Relaxed structures: Fm-3m Pd(110) on R-3m B6As(01-12)

6 cells of Pd(110) on 2 of B6As(01-12), with [1-10] along [01-1-1]; the film is strained by +4.9% and −3.6% in the plane and −1.0% along its normal. The learned potential PET-MAD placed the film on the substrate, for up to three pairs of terminations. DFT then relaxed up to 6 Å on each side of the interface, with the rest of the substrate held and the rest of the film rigid, and the same atoms of each slab alone.

The interface (As20B120Pd54), relaxed in r2SCAN+rVV10:
194
Lattice="5.3108 0 0 0 12.26 0 0 0 44.8" pbc="T T F"
B 3.676 3.069 7.115
B 3.676 9.199 7.115
B 5.069 2.263 7.22
B 5.069 3.874 7.222
B 5.069 8.393 7.22
B 5.069 10.004 7.222
As 2.545 -0.001 7.28
As 2.545 6.129 7.28
B 3.617 1.594 7.973
B 3.618 4.538 7.976
B 3.617 7.724 7.973
B 3.618 10.668 7.976
B 0.916 3.068 8.296
B 0.916 9.198 8.296
B 2.628 3.066 8.479
B 2.628 9.196 8.479
B 5.209 1.631 8.789
B 5.207 4.504 8.792
B 5.209 7.761 8.789
B 5.207 10.634 8.792
As 0.968 0.002 9.129
As 0.968 6.133 9.129
B 3.733 2.108 9.699
B 3.731 4.021 9.702
B 3.733 8.238 9.699
B 3.731 10.151 9.702
B 5.227 3.066 9.787
B 5.227 9.196 9.787
B 1.864 0 10.906
B 1.864 6.13 10.906
B 3.347 0.954 10.974
B 3.347 5.176 10.974
B 3.347 7.084 10.974
B 3.347 11.306 10.974
As 0.895 3.064 11.528
As 0.895 9.194 11.528
B 1.884 1.383 11.939
B 1.884 4.747 11.939
B 1.884 7.513 11.939
B 1.884 10.877 11.939
B 4.444 0 12.191
B 4.444 6.13 12.191
B 0.883 0 12.434
B 0.883 6.13 12.434
B 3.443 1.383 12.687
B 3.443 4.747 12.687
B 3.443 7.513 12.687
B 3.443 10.877 12.687
As 4.429 3.065 13.108
As 4.429 9.195 13.108
B 3.48 0 13.725
B 1.979 0.95 13.66
B 1.979 5.18 13.66
B 3.48 6.13 13.725
B 1.979 7.08 13.66
B 1.979 11.31 13.66
B 1.575 2.115 14.923
B 0.074 3.065 14.859
B 1.575 4.014 14.923
B 1.575 8.245 14.923
B 0.074 9.195 14.859
B 1.575 10.145 14.923
As 4.436 0 15.475
As 4.436 6.13 15.475
B 0.111 1.682 15.897
B 0.111 4.448 15.897
B 0.111 7.812 15.897
B 0.111 10.578 15.897
B 2.671 3.065 16.15
B 2.671 9.195 16.15
B 4.42 3.065 16.392
B 4.42 9.195 16.392
B 1.67 1.682 16.645
B 1.67 4.448 16.645
B 1.67 7.812 16.645
B 1.67 10.578 16.645
As 2.656 0 17.067
As 2.656 6.13 17.067
B 0.206 2.115 17.618
B 0.206 4.014 17.618
B 0.206 8.245 17.618
B 0.206 10.145 17.618
B 1.707 3.065 17.683
B 1.707 9.195 17.683
B 3.612 0 18.817
B 3.612 6.13 18.817
B 5.113 0.95 18.882
B 5.113 5.18 18.882
B 5.113 7.08 18.882
B 5.113 11.31 18.882
As 2.663 3.065 19.433
As 2.663 9.195 19.433
B 3.649 1.383 19.855
B 3.649 4.747 19.855
B 3.649 7.513 19.855
B 3.649 10.877 19.855
B 0.898 0 20.108
B 0.898 6.13 20.108
B 2.647 0 20.35
B 2.647 6.13 20.35
B 5.208 1.383 20.603
B 5.208 4.747 20.603
B 5.208 7.513 20.603
B 5.208 10.877 20.603
As 0.878 3.067 21.003
As 0.893 9.196 21.034
B 3.744 0.954 21.579
B 3.744 5.18 21.585
B 5.244 6.132 21.643
B 3.747 7.074 21.573
B 3.749 11.312 21.573
B 5.242 12.258 21.631
B 1.814 3.072 22.744
B 3.311 2.121 22.843
B 1.88 9.199 22.78
B 3.308 4.021 22.859
B 3.368 8.222 22.851
B 3.373 10.154 22.851
As 0.869 6.137 23.402
As 0.898 12.254 23.354
B 1.835 1.671 23.751
B 1.831 4.456 23.785
B 1.91 7.785 23.82
B 1.919 10.616 23.82
B 4.353 3.058 24.101
B 4.481 9.196 24.051
B 0.781 3.054 24.222
B 0.919 9.214 24.288
B 3.381 1.635 24.568
B 3.378 4.469 24.607
B 3.484 7.78 24.58
B 3.507 10.613 24.569
As 4.517 0.018 25.059
As 4.501 6.101 25.154
B 1.808 2.155 25.43
B 1.806 3.907 25.454
B 2.04 8.375 25.458
B 3.587 9.21 25.546
B 2.05 10.13 25.518
B 3.332 3.028 25.652
Pd 0.309 8.714 26.706
Pd 0.528 1.042 26.828
Pd 3.175 1.104 26.919
Pd 0.546 4.924 26.897
Pd 3.204 4.769 27.001
Pd 2.99 8.848 27.45
Pd 1.711 11.072 27.451
Pd 4.423 11.036 28.185
Pd 1.817 2.879 28.376
Pd 4.521 2.869 28.39
Pd 1.798 6.775 28.373
Pd 4.488 6.857 28.377
Pd 0.635 9.051 29.528
Pd 0.538 0.713 29.591
Pd 3.178 0.732 29.626
Pd 0.525 4.836 29.74
Pd 3.192 4.855 29.755
Pd 3.293 8.966 29.895
Pd 1.899 11.015 30.982
Pd 4.574 11.021 31.021
Pd 1.875 2.764 31.053
Pd 4.535 2.777 31.064
Pd 1.899 6.915 31.058
Pd 4.58 6.905 31.067
Pd 0.572 0.768 32.42
Pd 3.227 0.768 32.42
Pd 0.572 4.855 32.42
Pd 3.227 4.855 32.42
Pd 0.572 8.942 32.42
Pd 3.227 8.942 32.42
Pd 1.901 2.812 33.75
Pd 4.556 2.812 33.75
Pd 1.901 6.899 33.75
Pd 4.556 6.899 33.75
Pd 1.901 10.986 33.75
Pd 4.556 10.986 33.75
Pd 0.581 0.77 35.097
Pd 3.237 0.77 35.097
Pd 0.581 4.856 35.097
Pd 3.237 4.856 35.097
Pd 0.581 8.943 35.097
Pd 3.237 8.943 35.097
Pd 1.911 2.812 36.504
Pd 4.567 2.812 36.504
Pd 1.911 6.898 36.504
Pd 4.567 6.898 36.504
Pd 1.911 10.985 36.504
Pd 4.567 10.985 36.504
Pd 0.585 0.767 37.737
Pd 3.241 0.767 37.737
Pd 0.585 4.854 37.737
Pd 3.241 4.854 37.737
Pd 0.585 8.94 37.737
Pd 3.241 8.94 37.737

The strained slab of Fm-3m Pd(110) alone (Pd54), relaxed in r2SCAN+rVV10:
54
Lattice="5.3108 0 0 0 12.26 0 0 0 24" pbc="T T F"
Pd 0.559 0.775 6.684
Pd 3.215 0.775 6.685
Pd 0.559 4.862 6.684
Pd 3.214 4.861 6.684
Pd 0.56 8.948 6.684
Pd 3.215 8.95 6.685
Pd 1.885 2.818 7.888
Pd 4.54 2.818 7.888
Pd 1.885 6.904 7.889
Pd 4.54 6.905 7.888
Pd 1.885 10.992 7.889
Pd 4.54 10.992 7.889
Pd 0.554 0.774 9.309
Pd 3.21 0.775 9.309
Pd 0.554 4.861 9.309
Pd 3.21 4.861 9.309
Pd 0.553 8.948 9.309
Pd 3.208 8.947 9.31
Pd 1.881 2.817 10.645
Pd 4.537 2.817 10.645
Pd 1.88 6.904 10.645
Pd 4.536 6.904 10.645
Pd 1.881 10.991 10.645
Pd 4.536 10.991 10.645
Pd 0.555 0.774 12.008
Pd 3.21 0.774 12.008
Pd 0.555 4.86 12.008
Pd 3.21 4.86 12.008
Pd 0.555 8.947 12.008
Pd 3.21 8.947 12.008
Pd 1.884 2.818 13.339
Pd 4.539 2.818 13.339
Pd 1.884 6.904 13.339
Pd 4.539 6.904 13.339
Pd 1.884 10.991 13.339
Pd 4.539 10.991 13.339
Pd 0.564 0.775 14.686
Pd 3.22 0.775 14.686
Pd 0.564 4.862 14.686
Pd 3.22 4.862 14.686
Pd 0.564 8.948 14.686
Pd 3.22 8.948 14.686
Pd 1.894 2.817 16.093
Pd 4.55 2.817 16.093
Pd 1.894 6.904 16.093
Pd 4.55 6.904 16.093
Pd 1.894 10.99 16.093
Pd 4.55 10.99 16.093
Pd 0.568 0.772 17.326
Pd 3.224 0.772 17.326
Pd 0.568 4.859 17.326
Pd 3.224 4.859 17.326
Pd 0.568 8.945 17.326
Pd 3.224 8.945 17.326
